Relaxed crystal structures

LaCr3As3 (P63/mmc), relaxed in r2SCAN+rVV10:
{"group": "P6_3/mmc", "cell": {"a": 8.872, "c": 4.339}, "sites": [["La", "2c", "1/3", "2/3", 0.25], ["Cr", "6h", 0.1069, 0.2138, 0.25], ["As", "6h", 0.8097, 0.6194, 0.25]]}

LaCr3As3 (P21/m), relaxed in r2SCAN+rVV10:
{"group": "P2_1/m", "cell": {"a": 7.742, "b": 3.946, "c": 8.914, "beta": 102.51}, "sites": [["La", "2e", 0.6763, 0.75, 0.2132], ["Cr", "2e", 0.1653, 0.75, 0.1621], ["Cr", "2e", 0.0361, 0.25, 0.4107], ["Cr", "2e", 0.4199, 0.25, 0.4155], ["As", "2e", 0.3732, 0.25, 0.1344], ["As", "2e", 0.9453, 0.25, 0.1273], ["As", "2e", 0.7545, 0.25, 0.5152]]}

LaCr3As3 (Pnma), relaxed in r2SCAN+rVV10:
{"group": "Pnma", "cell": {"a": 11.75, "b": 4.058, "c": 12.21}, "sites": [["La", "4c", 0.159, 0.75, 0.9333], ["Cr", "4c", 0.0709, 0.25, 0.5502], ["Cr", "4c", 0.199, 0.75, 0.643], ["Cr", "4c", 0.4106, 0.25, 0.7404], ["As", "4c", 0.3604, 0.25, 0.9449], ["As", "4c", 0.1357, 0.25, 0.7465], ["As", "4c", 0.4034, 0.75, 0.6183]]}

LaCr3As3 (P4/nmm), relaxed in r2SCAN+rVV10:
{"group": "P4/nmm", "origin": 2, "cell": {"a": 4.056, "c": 17.603}, "sites": [["La", "2c", 0.25, 0.25, 0.8315], ["Cr", "2a", 0.75, 0.25, 0], ["Cr", "4f", 0.75, 0.25, 0.3544], ["As", "2c", 0.25, 0.25, 0.0887], ["As", "2c", 0.25, 0.25, 0.269], ["As", "2c", 0.25, 0.25, 0.5659]]}

LaCr2As2 (I4/mmm), relaxed in r2SCAN+rVV10:
{"group": "I4/mmm", "cell": {"a": 4.041, "c": 12.098}, "sites": [["La", "2a", 0, 0, 0], ["Cr", "4d", 0, 0.5, 0.25], ["As", "4e", 0, 0, 0.3742]]}

LaCr3As3 (Pnma), relaxed in r2SCAN+rVV10:
{"group": "Pnma", "cell": {"a": 12.816, "b": 4.015, "c": 10.672}, "sites": [["La", "4c", 0.7682, 0.75, 0.4501], ["Cr", "4c", 0.9795, 0.75, 0.1676], ["Cr", "4c", 0.9842, 0.25, 0.4136], ["Cr", "4c", 0.1605, 0.25, 0.2595], ["As", "4c", 0.5837, 0.25, 0.4441], ["As", "4c", 0.8525, 0.25, 0.2373], ["As", "4c", 0.8955, 0.25, 0.6233]]}

LaCr3As3 (R3m), relaxed in r2SCAN+rVV10:
{"group": "R3m", "cell": {"a": 4.075, "c": 29.077}, "sites": [["La", "3a", 0, 0, 0.4002], ["Cr", "3a", 0, 0, 0.1715], ["Cr", "3a", 0, 0, 0.9107], ["Cr", "3a", 0, 0, 0.635], ["As", "3a", 0, 0, -0.0008], ["As", "3a", 0, 0, 0.7968], ["As", "3a", 0, 0, 0.5476]]}

LaCr2As3 (P63/mmc), relaxed in r2SCAN+rVV10:
{"group": "P6_3/mmc", "cell": {"a": 3.974, "c": 17.67}, "sites": [["La", "2a", 0, 0, 0], ["Cr", "4f", "2/3", "1/3", 0.175], ["As", "4f", "1/3", "2/3", 0.1092], ["As", "2b", 0, 0, 0.25]]}

LaCr3As3 (Pnma), relaxed in r2SCAN+rVV10:
{"group": "Pnma", "cell": {"a": 18.212, "b": 3.989, "c": 7.505}, "sites": [["La", "4c", 0.1048, 0.75, 0.6062], ["Cr", "4c", 0.0503, 0.75, 0.1219], ["Cr", "4c", 0.2244, 0.25, 0.8443], ["Cr", "4c", 0.1814, 0.25, 0.1951], ["As", "4c", 0.0571, 0.25, 0.3347], ["As", "4c", 0.0919, 0.25, 0.9236], ["As", "4c", 0.2383, 0.25, 0.5209]]}

LaCr3As3 (P21/m), relaxed in r2SCAN+rVV10:
{"group": "P2_1/m", "cell": {"a": 10.225, "b": 4.139, "c": 6.762, "beta": 100.99}, "sites": [["La", "2e", 0.6479, 0.75, 0.1571], ["Cr", "2e", 0.3297, 0.75, 0.3673], ["Cr", "2e", 0.9136, 0.25, 0.3872], ["Cr", "2e", 0.0735, 0.25, 0.0848], ["As", "2e", 0.8187, 0.25, 0.0075], ["As", "2e", 0.1699, 0.25, 0.4476], ["As", "2e", 0.477, 0.25, 0.3043]]}

LaCr3As3 (P1), relaxed in r2SCAN+rVV10:
{"group": "P1", "cell": {"a": 5.6, "b": 5.612, "c": 16.665, "alpha": 94.82, "beta": 94.85, "gamma": 90.25}, "sites": [["La", "1a", 0, 0, 0], ["La", "1a", 0.1109, 0.6294, 0.5039], ["La", "1a", 0.4869, 0.5006, 0.999], ["La", "1a", 0.6257, 0.1259, 0.5043], ["Cr", "1a", 0.1645, 0.1738, 0.8142], ["Cr", "1a", 0.2361, 0.661, 0.8062], ["Cr", "1a", 0.3227, 0.3313, 0.321], ["Cr", "1a", 0.3227, 0.8317, 0.321], ["Cr", "1a", 0.4161, 0.4268, 0.6978], ["Cr", "1a", 0.4163, 0.9267, 0.6961], ["Cr", "1a", 0.6528, 0.2452, 0.8047], ["Cr", "1a", 0.729, 0.7352, 0.8125], ["Cr", "1a", 0.7889, 0.2975, 0.1851], ["Cr", "1a", 0.789, 0.7969, 0.1848], ["Cr", "1a", 0.9167, 0.4243, 0.6947], ["Cr", "1a", 0.9195, 0.9261, 0.6969], ["As", "1a", 0.0441, 0.5251, 0.0986], ["As", "1a", 0.0696, 0.1038, 0.4076], ["As", "1a", 0.1506, 0.1554, 0.5993], ["As", "1a", 0.1593, 0.0515, 0.2023], ["As", "1a", 0.4269, 0.5519, 0.2026], ["As", "1a", 0.4762, 0.9784, 0.9075], ["As", "1a", 0.4937, 0.0258, 0.0978], ["As", "1a", 0.6165, 0.6025, 0.4082], ["As", "1a", 0.6351, 0.6485, 0.6003], ["As", "1a", 0.684, 0.0763, 0.3034], ["As", "1a", 0.9531, 0.5778, 0.3037], ["As", "1a", 0.9657, 0.4781, 0.9082]]}

LaCr3As3 (P21/m), relaxed in HSE06+D3:
{"group": "P2_1/m", "cell": {"a": 7.617, "b": 3.932, "c": 8.876, "beta": 102.61}, "sites": [["La", "2e", 0.6749, 0.75, 0.2147], ["Cr", "2e", 0.1646, 0.75, 0.1655], ["Cr", "2e", 0.0373, 0.25, 0.4073], ["Cr", "2e", 0.4158, 0.25, 0.4115], ["As", "2e", 0.3715, 0.25, 0.129], ["As", "2e", 0.9406, 0.25, 0.1228], ["As", "2e", 0.7538, 0.25, 0.5125]]}

LaCr3As3 (C2/c), relaxed in r2SCAN+rVV10:
{"group": "C2/c", "cell": {"a": 11.057, "b": 11.058, "c": 17.61, "beta": 99.05}, "sites": [["La", "8f", 0.0978, 0.1881, 0.1439], ["La", "8f", 0.8491, 0.4368, 0.1436], ["Cr", "8f", 0.3546, 0.4376, 0.1686], ["Cr", "8f", 0.105, 0.6873, 0.1689], ["Cr", "8f", 0.1024, 0.4664, 0.0421], ["Cr", "8f", 0.8526, 0.717, 0.0448], ["Cr", "8f", 0.7942, 0.1581, 0.042], ["Cr", "8f", 0.5442, 0.4087, 0.045], ["As", "8f", 0.1257, 0.4547, 0.1827], ["As", "8f", 0.8783, 0.7066, 0.1863], ["As", "8f", 0.8409, 0.1699, 0.1827], ["As", "8f", 0.5899, 0.4182, 0.1865], ["As", "8f", 0.9357, 0.3122, 0.9921], ["As", "8f", 0.6857, 0.5627, 0.9938]]}

LaCr3As3 (P21/m), relaxed in r2SCAN+rVV10:
{"group": "P2_1/m", "cell": {"a": 8.424, "b": 4.357, "c": 8.45, "beta": 119.26}, "sites": [["La", "2e", 0.1722, 0.25, 0.3322], ["Cr", "2e", 0.3477, 0.25, 0.0408], ["Cr", "2e", 0.4586, 0.25, 0.7847], ["Cr", "2e", 0.7185, 0.25, 0.17], ["As", "2e", 0.1207, 0.25, 0.6951], ["As", "2e", 0.5786, 0.25, 0.3802], ["As", "2e", 0.803, 0.25, 0.9256]]}
